Relaxed structures from a DFT study of these cases:
- Ge on Ru's site in RuAl (Pm-3m)
- Ge on Al's site in RuAl (Pm-3m)

They can include metastable forms and reference structures, such as a clean host or a free molecule. Learned potentials proposed many of the starting structures, and made any amorphous part.

A periodic cell (Al108GeRu107), relaxed in r2SCAN:
216
Lattice="8.9509 8.9509 8.9509 -8.9509 8.9509 -8.9509 -8.9509 -8.9509 8.9509" pbc="T T T"
Al -7.375 7.375 -7.375
Ru -8.951 5.965 -5.965
Ru -5.965 8.951 -5.965
Ru -5.94 5.94 -5.94
Al -10.439 4.469 -4.469
Al -7.463 4.469 -4.469
Al -4.475 4.475 -4.475
Al -7.463 7.463 -4.483
Al -4.469 7.463 -4.469
Al -4.469 10.439 -4.469
Ru -11.933 2.981 -2.981
Ru -8.951 2.979 -2.979
Ru -5.968 2.981 -2.981
Ru -3.01 3.01 -3.01
Ru -8.951 5.968 -2.982
Ru -5.97 5.97 -2.983
Ru -2.981 5.968 -2.981
Ru -5.968 8.951 -2.982
Ru -2.979 8.951 -2.979
Ru -2.981 11.933 -2.981
Al -1.576 1.576 -1.576
Al -13.434 1.488 -1.488
Al -10.446 1.486 -1.486
Al -7.456 1.486 -1.486
Al -4.468 1.488 -1.488
Al -10.443 4.475 -1.492
Al -7.459 4.475 -1.492
Al -4.482 4.482 -1.488
Al -1.488 4.468 -1.488
Al -7.465 7.465 -1.495
Al -4.475 7.459 -1.492
Al -1.486 7.456 -1.486
Al -4.475 10.443 -1.492
Al -1.486 10.446 -1.486
Al -1.488 13.434 -1.488
Ru -15.011 0 0
Ru -11.95 0 0
Ru -8.951 0 0
Ru -5.951 0 0
Ru -2.891 0 0
Ge 0 0 0
Ru 0 2.891 0
Ru -11.933 2.983 0
Ru -8.951 2.985 0
Ru -5.969 2.983 0
Ru -2.986 2.986 0
Ru -8.951 5.966 0
Ru -5.972 5.972 0
Ru -2.983 5.969 0
Ru 0 5.951 0
Ru -5.966 8.951 0
Ru -2.985 8.951 0
Ru 0 8.951 0
Ru -2.983 11.933 0
Ru 0 11.95 0
Ru 0 15.011 0
Al -13.434 -1.488 1.488
Al -10.446 -1.486 1.486
Al -7.456 -1.486 1.486
Al -4.468 -1.488 1.488
Al -13.434 1.488 1.488
Al -10.446 1.486 1.486
Al -7.456 1.486 1.486
Al -4.468 1.488 1.488
Al -10.443 4.475 1.492
Al -7.459 4.475 1.492
Al -4.482 4.482 1.488
Al -1.488 4.468 1.488
Al 1.488 4.468 1.488
Al -7.465 7.465 1.495
Al -4.475 7.459 1.492
Al -1.486 7.456 1.486
Al 1.486 7.456 1.486
Al -4.475 10.443 1.492
Al -1.486 10.446 1.486
Al 1.486 10.446 1.486
Al -1.488 13.434 1.488
Al 1.488 13.434 1.488
Al -1.576 -1.576 1.576
Al -1.576 1.576 1.576
Al 1.576 1.576 1.576
Ru 0 0 2.891
Ru -11.933 -2.981 2.981
Ru -8.951 -2.979 2.979
Ru -5.968 -2.981 2.981
Ru -3.01 -3.01 3.01
Ru -11.933 0 2.983
Ru -8.951 0 2.985
Ru -5.969 0 2.983
Ru -2.986 0 2.986
Ru -11.933 2.981 2.981
Ru -8.951 2.979 2.979
Ru -5.968 2.981 2.981
Ru -3.01 3.01 3.01
Ru 0 2.986 2.986
Ru 3.01 3.01 3.01
Ru -8.951 5.968 2.982
Ru -5.97 5.97 2.983
Ru -2.981 5.968 2.981
Ru 0 5.969 2.983
Ru 2.981 5.968 2.981
Ru -5.968 8.951 2.982
Ru -2.979 8.951 2.979
Ru 0 8.951 2.985
Ru 2.979 8.951 2.979
Ru -2.981 11.933 2.981
Ru 0 11.933 2.983
Ru 2.981 11.933 2.981
Al -10.439 -4.469 4.469
Al -7.463 -4.469 4.469
Al -4.475 -4.475 4.475
Al -10.443 -1.492 4.475
Al -7.459 -1.492 4.475
Al -4.482 -1.488 4.482
Al -1.488 -1.488 4.468
Al -10.443 1.492 4.475
Al -7.459 1.492 4.475
Al -4.482 1.488 4.482
Al -1.488 1.488 4.468
Al 1.488 1.488 4.468
Al -10.439 4.469 4.469
Al -7.463 4.469 4.469
Al -4.475 4.475 4.475
Al -1.488 4.482 4.482
Al 1.488 4.482 4.482
Al 4.475 4.475 4.475
Al -7.463 7.463 4.483
Al -4.469 7.463 4.469
Al -1.492 7.459 4.475
Al 1.492 7.459 4.475
Al 4.469 7.463 4.469
Al -4.469 10.439 4.469
Al -1.492 10.443 4.475
Al 1.492 10.443 4.475
Al 4.469 10.439 4.469
Ru -5.94 -5.94 5.94
Ru -5.94 5.94 5.94
Ru 5.94 5.94 5.94
Ru -8.951 -5.965 5.965
Ru -8.951 -2.982 5.968
Ru -5.97 -2.983 5.97
Ru -2.981 -2.981 5.968
Ru -8.951 0 5.966
Ru -5.972 0 5.972
Ru -2.983 0 5.969
Ru 0 0 5.951
Ru -8.951 2.982 5.968
Ru -5.97 2.983 5.97
Ru -2.981 2.981 5.968
Ru 0 2.983 5.969
Ru 2.981 2.981 5.968
Ru -8.951 5.965 5.965
Ru -2.983 5.97 5.97
Ru 0 5.972 5.972
Ru 2.983 5.97 5.97
Ru -5.965 8.951 5.965
Ru -2.982 8.951 5.968
Ru 0 8.951 5.966
Ru 2.982 8.951 5.968
Ru 5.965 8.951 5.965
Al -7.375 -7.375 7.375
Al -7.375 7.375 7.375
Al 7.375 7.375 7.375
Al -7.463 -4.483 7.463
Al -4.469 -4.469 7.463
Al -7.465 -1.495 7.465
Al -4.475 -1.492 7.459
Al -1.486 -1.486 7.456
Al -7.465 1.495 7.465
Al -4.475 1.492 7.459
Al -1.486 1.486 7.456
Al 1.486 1.486 7.456
Al -7.463 4.483 7.463
Al -4.469 4.469 7.463
Al -1.492 4.475 7.459
Al 1.492 4.475 7.459
Al 4.469 4.469 7.463
Al -4.483 7.463 7.463
Al -1.495 7.465 7.465
Al 1.495 7.465 7.465
Al 4.483 7.463 7.463
Ru -5.965 -5.965 8.951
Ru -5.968 -2.982 8.951
Ru -2.979 -2.979 8.951
Ru -5.966 0 8.951
Ru -2.985 0 8.951
Ru 0 0 8.951
Ru -5.968 2.982 8.951
Ru -2.979 2.979 8.951
Ru 0 2.985 8.951
Ru 2.979 2.979 8.951
Ru -5.965 5.965 8.951
Ru -2.982 5.968 8.951
Ru 0 5.966 8.951
Ru 2.982 5.968 8.951
Ru 5.965 5.965 8.951
Al -4.469 -4.469 10.439
Al -4.475 -1.492 10.443
Al -1.486 -1.486 10.446
Al -4.475 1.492 10.443
Al -1.486 1.486 10.446
Al 1.486 1.486 10.446
Al -4.469 4.469 10.439
Al -1.492 4.475 10.443
Al 1.492 4.475 10.443
Al 4.469 4.469 10.439
Ru -2.981 -2.981 11.933
Ru -2.983 0 11.933
Ru -2.981 2.981 11.933
Ru 0 2.983 11.933
Ru 2.981 2.981 11.933
Ru 0 0 11.95
Al -1.488 -1.488 13.434
Al -1.488 1.488 13.434
Al 1.488 1.488 13.434
Ru 0 0 15.011

A periodic cell (Al107GeRu108), relaxed in r2SCAN:
216
Lattice="8.9509 8.9509 8.9509 -8.9509 8.9509 -8.9509 -8.9509 -8.9509 8.9509" pbc="T T T"
Ru -8.955 5.966 -5.963
Ru -5.963 5.966 -5.963
Ru -5.985 8.968 -5.985
Al -10.444 4.474 -4.474
Al -7.459 4.475 -4.476
Al -4.474 4.474 -4.474
Al -7.459 7.463 -4.48
Al -4.479 7.462 -4.479
Al -4.48 10.443 -4.48
Ru -11.935 2.983 -2.983
Ru -8.95 2.983 -2.984
Ru -5.968 2.983 -2.984
Ru -2.983 2.983 -2.983
Ru -8.95 5.968 -2.985
Ru -5.968 5.968 -2.985
Ru -2.984 5.967 -2.984
Ru -5.963 8.947 -2.983
Ru -2.985 8.952 -2.985
Ru -2.985 11.934 -2.985
Al -13.431 1.492 -1.488
Al -10.442 1.492 -1.492
Al -7.459 1.492 -1.491
Al -4.476 1.492 -1.492
Al -1.488 1.492 -1.488
Al -10.441 4.477 -1.494
Al -7.459 4.475 -1.492
Al -4.477 4.477 -1.494
Al -1.489 4.472 -1.489
Al -7.459 7.459 -1.492
Al -4.474 7.457 -1.49
Al -1.494 7.461 -1.494
Al -4.476 10.443 -1.492
Al -1.492 10.443 -1.492
Al -1.494 13.425 -1.494
Ru -14.935 0.017 0.017
Ru -8.951 0 0
Ru -5.967 0 0
Ru 0.017 0.017 0.017
Ru -11.934 2.988 -0.004
Ru -8.951 2.984 0
Ru -5.967 2.984 0
Ru -2.985 2.988 -0.004
Ru 0.017 2.966 0.017
Ru -8.95 5.967 0
Ru -5.968 5.967 0
Ru -2.983 5.966 0.001
Ru -0.004 5.968 -0.004
Ru -5.967 8.951 0
Ru -2.984 8.951 0
Ru 0 8.951 0
Ru -2.984 11.934 0
Ru 0 11.935 0
Ru -0.004 14.917 -0.004
Al -13.431 -1.488 1.492
Al -10.442 -1.492 1.492
Al -7.459 -1.491 1.492
Al -4.476 -1.492 1.492
Al -1.488 -1.488 1.492
Al -13.383 1.492 1.492
Al -10.444 1.492 1.492
Al -7.459 1.492 1.492
Al -4.475 1.492 1.492
Al -1.535 1.492 1.492
Ge 1.492 1.492 1.492
Al -10.442 4.475 1.492
Al -7.459 4.474 1.492
Al -4.476 4.475 1.492
Al -1.488 4.471 1.492
Al 1.492 4.518 1.492
Al -7.459 7.46 1.492
Al -4.475 7.459 1.492
Al -1.492 7.459 1.492
Al 1.492 7.458 1.492
Al -4.477 10.443 1.492
Al -1.491 10.443 1.492
Al 1.492 10.443 1.492
Al -1.492 13.426 1.492
Al 1.492 13.427 1.492
Al 1.492 16.367 1.492
Ru -11.935 -2.983 2.983
Ru -8.95 -2.984 2.983
Ru -5.968 -2.984 2.983
Ru -2.983 -2.983 2.983
Ru -11.934 -0.004 2.988
Ru -8.951 0 2.984
Ru -5.967 0 2.984
Ru -2.985 -0.004 2.988
Ru 0.017 0.017 2.966
Ru -11.934 2.988 2.988
Ru -8.951 2.984 2.984
Ru -5.967 2.984 2.984
Ru -2.985 2.988 2.988
Ru 0.017 2.966 2.966
Ru 2.966 2.966 2.966
Ru -8.95 5.967 2.983
Ru -5.968 5.967 2.983
Ru -2.983 5.966 2.983
Ru -0.004 5.968 2.988
Ru 2.988 5.968 2.988
Ru -5.967 8.951 2.984
Ru -2.984 8.951 2.983
Ru 0 8.951 2.984
Ru 2.984 8.951 2.984
Ru -2.984 11.934 2.983
Ru 0 11.935 2.984
Ru 2.984 11.935 2.984
Al -10.444 -4.474 4.474
Al -7.459 -4.476 4.475
Al -4.474 -4.474 4.474
Al -10.441 -1.494 4.477
Al -7.459 -1.492 4.475
Al -4.477 -1.494 4.477
Al -1.489 -1.489 4.472
Al -10.442 1.492 4.475
Al -7.459 1.492 4.474
Al -4.476 1.492 4.475
Al -1.488 1.492 4.471
Al 1.492 1.492 4.518
Al -10.441 4.477 4.477
Al -7.459 4.475 4.475
Al -4.477 4.477 4.477
Al -1.489 4.472 4.472
Al 1.492 4.471 4.471
Al 4.472 4.472 4.472
Al -7.459 7.459 4.475
Al -4.474 7.457 4.474
Al -1.494 7.461 4.477
Al 1.492 7.459 4.475
Al 4.477 7.461 4.477
Al -4.476 10.443 4.475
Al -1.492 10.443 4.475
Al 1.492 10.443 4.474
Al 4.475 10.443 4.475
Ru -8.955 -5.963 5.966
Ru -5.963 -5.963 5.966
Ru -8.95 -2.985 5.968
Ru -5.968 -2.985 5.968
Ru -2.984 -2.984 5.967
Ru -8.95 0 5.967
Ru -5.968 0 5.967
Ru -2.983 0.001 5.966
Ru -0.004 -0.004 5.968
Ru -8.95 2.983 5.967
Ru -5.968 2.983 5.967
Ru -2.983 2.983 5.966
Ru -0.004 2.988 5.968
Ru 2.988 2.988 5.968
Ru -8.95 5.968 5.968
Ru -5.968 5.968 5.968
Ru -2.984 5.967 5.967
Ru 0.001 5.966 5.966
Ru 2.983 5.966 5.966
Ru 5.967 5.967 5.967
Ru -5.963 8.947 5.966
Ru -2.985 8.952 5.968
Ru 0 8.951 5.967
Ru 2.983 8.951 5.967
Ru 5.968 8.952 5.968
Al -7.459 -4.48 7.463
Al -4.479 -4.479 7.462
Al -7.459 -1.492 7.459
Al -4.474 -1.49 7.457
Al -1.494 -1.494 7.461
Al -7.459 1.492 7.46
Al -4.475 1.492 7.459
Al -1.492 1.492 7.459
Al 1.492 1.492 7.458
Al -7.459 4.475 7.459
Al -4.474 4.474 7.457
Al -1.494 4.477 7.461
Al 1.492 4.475 7.459
Al 4.477 4.477 7.461
Al -7.459 7.463 7.463
Al -4.479 7.462 7.462
Al -1.49 7.457 7.457
Al 1.492 7.459 7.459
Al 4.474 7.457 7.457
Al 7.462 7.462 7.462
Ru -5.963 -2.983 8.947
Ru -5.963 5.966 8.947
Ru -2.983 8.947 8.947
Ru 5.966 8.947 8.947
Ru -5.985 -5.985 8.968
Ru -2.985 -2.985 8.952
Ru -5.967 0 8.951
Ru -2.984 0 8.951
Ru 0 0 8.951
Ru -5.967 2.984 8.951
Ru -2.984 2.983 8.951
Ru 0 2.984 8.951
Ru 2.984 2.984 8.951
Ru -2.985 5.968 8.952
Ru 0 5.967 8.951
Ru 2.983 5.967 8.951
Ru 5.968 5.968 8.952
Al -4.48 -4.48 10.443
Al -4.476 -1.492 10.443
Al -1.492 -1.492 10.443
Al -4.477 1.492 10.443
Al -1.491 1.492 10.443
Al 1.492 1.492 10.443
Al -4.476 4.475 10.443
Al -1.492 4.475 10.443
Al 1.492 4.474 10.443
Al 4.475 4.475 10.443
Ru -2.985 -2.985 11.934
Ru -2.984 0 11.934
Ru 0 0 11.935
Ru -2.984 2.983 11.934
Ru 0 2.984 11.935
Ru 2.984 2.984 11.935
Al -1.494 -1.494 13.425
Al -1.492 1.492 13.426
Al 1.492 1.492 13.427
Ru -0.004 -0.004 14.917
Al 1.492 1.492 16.367
